Relaxed structures: F-43m BAs(110) on Fm-3m CsH(100)

6 cells of BAs(110) on 5 of CsH(100), with [1-10] along [01-3]; the film is strained by +4.4% and −1.5% in the plane and −0.7% along its normal. The learned potential PET-MAD placed the film on the substrate, for up to three pairs of terminations. DFT then relaxed up to 6 Å on each side of the interface, with the rest of the substrate held and the rest of the film rigid, and the same atoms of each slab alone.

The interface (84 As, 84 B, 30 Cs and 30 H atoms), relaxed in r2SCAN+rVV10:
228
Lattice="4.4652 8.9303 0 -8.9303 4.4652 0 0 0 56" pbc="T T F"
Cs -2.233 2.231 7.268
H -4.47 4.459 7.334
H -0.005 4.459 7.334
Cs -6.698 6.696 7.268
Cs -2.233 6.696 7.268
Cs 2.232 6.696 7.268
H -4.47 8.924 7.334
H -0.005 8.924 7.334
H 4.46 8.924 7.334
Cs -2.233 11.161 7.268
H -2.241 2.231 10.409
Cs -8.919 4.474 10.423
Cs -4.454 4.474 10.423
Cs 0.012 4.474 10.423
H -6.706 6.696 10.409
H -2.241 6.696 10.409
H 2.224 6.696 10.409
Cs -4.454 8.939 10.423
Cs 0.012 8.939 10.423
H -2.241 11.161 10.409
H 0 0 13.589
Cs -2.233 2.233 13.589
H -4.465 4.465 13.589
H 0 4.465 13.589
Cs -6.698 6.698 13.589
Cs -2.233 6.698 13.589
Cs 2.233 6.698 13.589
H -4.465 8.93 13.589
H 0 8.93 13.589
Cs -2.233 11.163 13.589
Cs 0 0 16.746
H -2.233 2.233 16.746
Cs -4.465 4.465 16.746
Cs 0 4.465 16.746
H -6.698 6.698 16.746
H -2.233 6.698 16.746
H 2.233 6.698 16.746
Cs -4.465 8.93 16.746
Cs 0 8.93 16.746
H -2.233 11.163 16.746
Cs -6.708 6.712 19.945
Cs -2.268 6.736 19.919
H -4.489 8.998 19.9
H -0.031 8.959 19.944
Cs -2.225 11.232 19.948
H -0.004 0.03 19.958
Cs -2.229 2.248 19.958
H -4.452 4.495 19.964
H -0.003 4.527 19.975
Cs 2.224 6.775 19.988
H -2.229 2.251 22.997
H -6.713 6.817 22.971
H -2.326 6.778 22.989
Cs -4.502 9.093 23.044
H -2.222 11.293 23.015
Cs -0.052 4.55 23.19
H 2.197 6.831 23.165
Cs -0.103 8.966 23.206
Cs -4.414 4.505 23.333
Cs 0.047 0.134 23.519
As -1.661 3.324 26.693
As -6.135 5.539 26.706
As -0.167 6.301 26.699
As -4.64 8.515 26.727
As 1.326 9.272 26.707
As -3.154 11.493 26.7
B -1.492 1.382 27.216
B -5.966 3.596 27.222
B -0.011 4.358 27.223
B -4.476 6.571 27.221
B 1.495 7.324 27.204
B -2.985 9.553 27.223
As -0.104 0.677 28.475
As -4.566 2.905 28.473
As 1.382 3.655 28.476
B -2.738 3.854 28.479
As -3.078 5.882 28.473
B -7.209 6.09 28.481
As 2.875 6.63 28.475
B -1.251 6.83 28.474
As -1.588 8.86 28.474
B -5.723 9.066 28.486
B 0.24 9.807 28.48
B -4.229 12.04 28.481
As -1.628 3.298 30.15
As -6.092 5.532 30.149
As -0.14 6.275 30.148
B -1.261 1.254 30.164
B -5.724 3.487 30.162
B 0.228 4.231 30.164
B -4.235 6.463 30.162
B 1.718 7.207 30.162
As -4.605 8.508 30.151
As 1.349 9.251 30.15
B -2.748 9.44 30.162
As -3.115 11.485 30.15
As -0.135 0.692 31.831
As -4.6 2.925 31.831
As 1.353 3.669 31.831
B -2.737 3.853 31.831
As -3.112 5.902 31.831
B -7.202 6.086 31.831
As 2.842 6.646 31.831
B -1.249 6.83 31.831
As -1.623 8.879 31.831
B -5.714 9.062 31.831
B 0.239 9.806 31.831
B -4.226 12.039 31.831
B -1.249 1.248 33.51
As -1.623 3.297 33.51
B -5.714 3.481 33.51
B 0.24 4.225 33.51
As -6.088 5.53 33.51
As -0.135 6.274 33.51
B -4.226 6.458 33.51
B 1.728 7.202 33.51
As -4.6 8.506 33.51
As 1.353 9.251 33.51
B -2.737 9.434 33.51
As -3.112 11.483 33.51
As -0.135 0.692 35.189
As -4.6 2.925 35.189
As 1.353 3.669 35.189
B -2.737 3.853 35.189
As -3.112 5.902 35.189
B -7.202 6.086 35.189
As 2.842 6.646 35.189
B -1.249 6.83 35.189
As -1.623 8.879 35.189
B -5.714 9.062 35.189
B 0.239 9.806 35.189
B -4.226 12.039 35.189
B -1.249 1.248 36.868
As -1.623 3.297 36.868
B -5.714 3.481 36.868
B 0.24 4.225 36.868
As -6.088 5.53 36.868
As -0.135 6.274 36.868
B -4.226 6.458 36.868
B 1.728 7.202 36.868
As -4.6 8.506 36.868
As 1.353 9.251 36.868
B -2.737 9.434 36.868
As -3.112 11.483 36.868
As -0.135 0.692 38.547
As -4.6 2.925 38.547
As 1.353 3.669 38.547
B -2.737 3.853 38.547
As -3.112 5.902 38.547
B -7.202 6.086 38.547
As 2.842 6.646 38.547
B -1.249 6.83 38.547
As -1.623 8.879 38.547
B -5.714 9.062 38.547
B 0.239 9.806 38.547
B -4.226 12.039 38.547
B -1.249 1.248 40.226
As -1.623 3.297 40.226
B -5.714 3.481 40.226
B 0.24 4.225 40.226
As -6.088 5.53 40.226
As -0.135 6.274 40.226
B -4.226 6.458 40.226
B 1.728 7.202 40.226
As -4.6 8.506 40.226
As 1.353 9.251 40.226
B -2.737 9.434 40.226
As -3.112 11.483 40.226
As -0.135 0.692 41.904
As -4.6 2.925 41.904
As 1.353 3.669 41.904
B -2.737 3.853 41.905
As -3.112 5.902 41.904
B -7.202 6.086 41.905
As 2.842 6.646 41.904
B -1.249 6.83 41.905
As -1.623 8.879 41.904
B -5.714 9.062 41.905
B 0.239 9.806 41.905
B -4.226 12.039 41.905
B -1.249 1.248 43.584
As -1.623 3.297 43.583
B -5.714 3.481 43.584
B 0.24 4.225 43.584
As -6.088 5.53 43.583
As -0.135 6.274 43.583
B -4.226 6.458 43.584
B 1.728 7.202 43.584
As -4.6 8.506 43.583
As 1.353 9.251 43.583
B -2.737 9.434 43.584
As -3.112 11.483 43.583
B -2.742 3.858 45.248
B -7.208 6.091 45.248
B -1.254 6.835 45.248
B -5.719 9.068 45.248
B 0.234 9.812 45.248
B -4.231 12.044 45.248
As -0.14 0.699 45.256
As -4.605 2.932 45.256
As 1.348 3.676 45.256
As -3.117 5.908 45.256
As 2.837 6.652 45.256
As -1.629 8.885 45.256
B -1.248 1.252 46.938
As -1.582 3.281 46.94
B -5.713 3.484 46.938
B 0.241 4.228 46.938
As -6.047 5.514 46.94
As -0.093 6.258 46.94
B -4.224 6.461 46.938
B 1.729 7.205 46.938
As -4.559 8.49 46.94
As 1.395 9.235 46.94
B -2.736 9.438 46.938
As -3.07 11.467 46.94
B -2.97 3.974 48.19
B -7.435 6.206 48.19
B -1.482 6.95 48.19
B -5.947 9.183 48.19
B 0.007 9.927 48.19
B -4.458 12.16 48.19
As -0.164 0.713 48.707
As -4.63 2.945 48.707
As 1.324 3.689 48.707
As -3.141 5.922 48.707
As 2.812 6.666 48.707
As -1.653 8.899 48.707

The strained slab of F-43m BAs(110) alone (84 As and 84 B atoms), relaxed in r2SCAN+rVV10:
168
Lattice="4.4652 8.9303 0 -8.9303 4.4652 0 0 0 35.84" pbc="T T F"
As -1.661 3.32 6.921
As -6.126 5.552 6.921
As -0.172 6.296 6.921
As -4.637 8.529 6.921
As 1.317 9.273 6.921
As -3.149 11.506 6.92
B -1.493 1.375 7.441
B -5.958 3.608 7.441
B -0.005 4.352 7.441
B -4.47 6.585 7.442
B 1.484 7.329 7.441
B -2.982 9.562 7.441
As -0.098 0.676 8.689
As -4.563 2.909 8.688
As 1.391 3.653 8.688
B -2.741 3.858 8.694
As -3.074 5.886 8.688
B -7.206 6.091 8.694
As 2.879 6.63 8.689
B -1.252 6.835 8.694
As -1.586 8.862 8.689
B -5.717 9.068 8.695
B 0.236 9.812 8.694
B -4.229 12.044 8.694
B -1.263 1.259 10.375
As -1.629 3.303 10.364
B -5.727 3.491 10.374
B 0.226 4.235 10.375
As -6.094 5.535 10.364
As -0.141 6.279 10.364
B -4.239 6.468 10.374
B 1.714 7.212 10.375
As -4.605 8.512 10.365
As 1.347 9.256 10.364
B -2.751 9.445 10.375
As -3.117 11.489 10.364
As -0.139 0.697 12.044
As -4.604 2.929 12.044
As 1.349 3.673 12.044
B -2.742 3.857 12.044
As -3.116 5.906 12.044
B -7.207 6.09 12.044
As 2.837 6.65 12.044
B -1.253 6.834 12.044
As -1.628 8.883 12.044
B -5.718 9.067 12.044
B 0.235 9.811 12.044
B -4.23 12.043 12.044
B -1.253 1.253 13.723
As -1.628 3.301 13.723
B -5.718 3.485 13.723
B 0.235 4.229 13.723
As -6.093 5.534 13.723
As -0.139 6.278 13.723
B -4.23 6.462 13.723
B 1.724 7.206 13.723
As -4.605 8.511 13.723
As 1.349 9.255 13.723
B -2.742 9.439 13.723
As -3.116 11.488 13.723
As -0.139 0.697 15.402
As -4.604 2.929 15.402
As 1.349 3.673 15.402
B -2.742 3.857 15.402
As -3.116 5.906 15.402
B -7.207 6.09 15.402
As 2.837 6.65 15.402
B -1.253 6.834 15.402
As -1.628 8.883 15.402
B -5.718 9.067 15.402
B 0.235 9.811 15.402
B -4.23 12.043 15.402
B -1.253 1.253 17.081
As -1.628 3.301 17.081
B -5.718 3.485 17.081
B 0.235 4.229 17.081
As -6.093 5.534 17.081
As -0.139 6.278 17.081
B -4.23 6.462 17.081
B 1.724 7.206 17.081
As -4.605 8.511 17.081
As 1.349 9.255 17.081
B -2.742 9.439 17.081
As -3.116 11.488 17.081
As -0.139 0.697 18.76
As -4.604 2.929 18.76
As 1.349 3.673 18.76
B -2.742 3.857 18.76
As -3.116 5.906 18.76
B -7.207 6.09 18.76
As 2.837 6.65 18.76
B -1.253 6.834 18.76
As -1.628 8.883 18.76
B -5.718 9.067 18.76
B 0.235 9.811 18.76
B -4.23 12.043 18.76
B -1.253 1.253 20.439
As -1.628 3.301 20.439
B -5.718 3.485 20.439
B 0.235 4.229 20.439
As -6.093 5.534 20.439
As -0.139 6.278 20.439
B -4.23 6.462 20.439
B 1.724 7.206 20.439
As -4.605 8.511 20.439
As 1.349 9.255 20.439
B -2.742 9.439 20.439
As -3.116 11.488 20.439
As -0.139 0.697 22.117
As -4.604 2.929 22.117
As 1.349 3.673 22.117
B -2.742 3.857 22.118
As -3.116 5.906 22.117
B -7.207 6.09 22.118
As 2.837 6.65 22.117
B -1.253 6.834 22.118
As -1.628 8.883 22.117
B -5.718 9.067 22.118
B 0.235 9.811 22.118
B -4.23 12.043 22.118
B -1.253 1.253 23.797
As -1.628 3.301 23.796
B -5.718 3.485 23.797
B 0.235 4.229 23.797
As -6.093 5.534 23.796
As -0.139 6.278 23.796
B -4.23 6.462 23.797
B 1.724 7.206 23.797
As -4.605 8.511 23.796
As 1.349 9.255 23.796
B -2.742 9.439 23.797
As -3.116 11.488 23.796
As -0.144 0.703 25.469
As -4.61 2.936 25.469
As 1.344 3.68 25.469
B -2.747 3.863 25.461
As -3.121 5.913 25.469
B -7.212 6.095 25.461
As 2.832 6.657 25.469
B -1.258 6.839 25.461
As -1.633 8.889 25.469
B -5.723 9.072 25.461
B 0.23 9.816 25.461
B -4.235 12.049 25.461
B -1.252 1.256 27.151
As -1.586 3.285 27.152
B -5.717 3.489 27.151
B 0.236 4.233 27.151
As -6.051 5.518 27.152
As -0.098 6.262 27.152
B -4.229 6.465 27.151
B 1.725 7.209 27.151
As -4.563 8.495 27.152
As 1.391 9.239 27.152
B -2.74 9.442 27.151
As -3.075 11.472 27.152
B -2.974 3.978 28.403
B -7.44 6.211 28.403
B -1.486 6.955 28.403
B -5.951 9.187 28.403
B 0.002 9.932 28.403
B -4.463 12.164 28.403
As -0.169 0.717 28.92
As -4.634 2.95 28.92
As 1.32 3.694 28.92
As -3.146 5.926 28.92
As 2.808 6.671 28.92
As -1.657 8.903 28.92
